Relaxed structures: NaTaO3/AgTaO3 on CaTiO3(001)

Each layer is strained to the substrate's lattice, and an alloy is one ordered cell. In a superlattice, the layers' middles were held while the interfaces relaxed.

Bulk AgTaO3, strained in its (001) plane, started from a⁻a⁻c⁺ tilts (AgTaO3), relaxed in r2SCAN:
{"group": "Pnma", "cell": {"a": 5.401, "b": 8.005, "c": 5.401}, "sites": [["Ag", "4c", 0.008, 0.75, 0.5009], ["O", "4c", 0.0079, 0.25, 0.0301], ["O", "8d", 0.1945, 0.0155, 0.6944], ["Ta", "4a", 0, 0, 0]]}

Bulk AgTaO3, strained in its (001) plane, started from a⁻a⁻c⁻ tilts (AgTaO3), relaxed in r2SCAN:
{"group": "C2/c", "cell": {"a": 9.601, "b": 5.401, "c": 5.401, "beta": 123.48}, "sites": [["Ag", "4e", 0, 0.2462, 0.25], ["O", "4e", 0, 0.2201, 0.75], ["O", "8f", 0.2351, 0.4446, 0.2907], ["Ta", "4c", 0.25, 0.25, 0]]}

A superlattice of the two layers (11 Ag, 13 Na, 72 O and 24 Ta atoms), relaxed in r2SCAN:
120
Lattice="5.401 0 0 0 5.401 0 0 0 47.4595" pbc="T T T"
Ta 5.393 0.022 0.006
Ta 2.708 2.722 0.007
O 3.734 1.022 0.164
O 4.366 3.722 0.164
O 0.223 0.058 2.005
Ag 0.008 2.638 1.989
O 2.477 2.758 2.005
Ag 2.692 5.338 1.989
O 3.76 1.063 3.849
O 4.341 3.764 3.848
Ta 2.697 2.699 4.004
Ta 0.003 5.4 4.004
O 1.053 1.648 4.154
O 1.647 4.349 4.154
Ag 2.707 0.048 6.003
O 2.879 2.655 6.004
Ag 5.394 2.748 6.003
O 5.223 5.356 6.004
O 1.05 1.65 7.881
O 1.651 4.35 7.881
Ta 0 0 8.005
Ta 2.7 2.7 8.005
O 3.75 1.051 8.129
O 4.351 3.751 8.129
O 0.163 0.043 10.006
Ag 0.005 2.658 10.006
O 2.538 2.743 10.006
Ag 2.696 5.358 10.006
O 3.75 1.051 11.883
O 4.351 3.751 11.883
Ta 0 0 12.007
Ta 2.7 2.7 12.007
O 1.05 1.65 12.132
O 1.651 4.35 12.132
Ag 2.705 0.043 14.009
O 2.863 2.658 14.009
Ag 5.396 2.743 14.009
O 5.238 5.358 14.009
O 1.05 1.65 15.862
O 1.648 4.35 15.882
Ta 0.001 0.001 16.01
Ta 2.697 2.7 16.007
O 3.753 1.056 16.143
O 4.344 3.759 16.153
O 0.194 0.072 18.01
Ag 0.013 2.639 18.012
O 2.495 2.731 18.008
Ag 2.698 5.353 18.024
O 4.356 3.742 19.814
O 3.744 1.033 19.901
Ta 5.393 0.005 20.009
Ta 2.705 2.718 20.004
O 1.095 1.599 20.221
O 1.645 4.332 20.199
Na 2.717 0.115 21.986
O 2.959 2.669 21.988
Ag 0 2.773 22.01
O 5.136 5.304 21.99
O 1.071 1.644 23.771
O 1.678 4.379 23.781
Ta 2.702 2.696 23.971
Ta 0.015 5.375 23.969
O 3.785 1.09 24.169
O 4.322 3.8 24.269
O 0.323 0.1 25.929
Na 0.01 2.55 25.937
O 2.376 2.765 25.928
Na 2.706 5.271 25.914
O 3.767 1.066 27.644
O 4.336 3.768 27.636
Ta 0 0.001 27.886
Ta 2.704 2.7 27.886
O 1.07 1.628 28.14
O 1.633 4.328 28.124
Na 2.703 0.138 29.839
O 3.038 2.619 29.844
Na 5.399 2.841 29.844
O 5.066 5.313 29.843
O 1.07 1.629 31.55
O 1.631 4.329 31.55
Ta 0 0 31.8
Ta 2.7 2.7 31.8
O 3.77 1.072 32.051
O 4.331 3.772 32.051
O 0.337 0.084 33.758
Na 0.002 2.561 33.758
O 2.364 2.785 33.758
Na 2.698 5.261 33.758
O 3.77 1.072 35.465
O 4.331 3.772 35.465
Ta 0 0 35.715
Ta 2.7 2.7 35.715
O 1.07 1.629 35.965
O 1.631 4.329 35.965
Na 2.703 0.14 37.673
O 3.037 2.616 37.673
Na 5.399 2.84 37.673
O 5.064 5.317 37.673
O 1.069 1.629 39.381
O 1.631 4.33 39.381
Ta 5.4 0.001 39.63
Ta 2.701 2.701 39.63
O 3.768 1.07 39.879
O 4.333 3.771 39.879
O 0.332 0.085 41.589
Na 0.003 2.564 41.59
O 2.368 2.785 41.588
Na 2.697 5.265 41.59
O 3.767 1.073 43.305
O 4.333 3.773 43.305
Ta 0.001 0.002 43.547
Ta 2.698 2.702 43.547
O 1.064 1.638 43.789
O 1.636 4.338 43.789
Na 2.702 0.143 45.505
O 3.014 2.62 45.506
Na 5.399 2.844 45.505
O 5.086 5.321 45.506
O 1.091 1.591 47.206
O 1.608 4.291 47.206
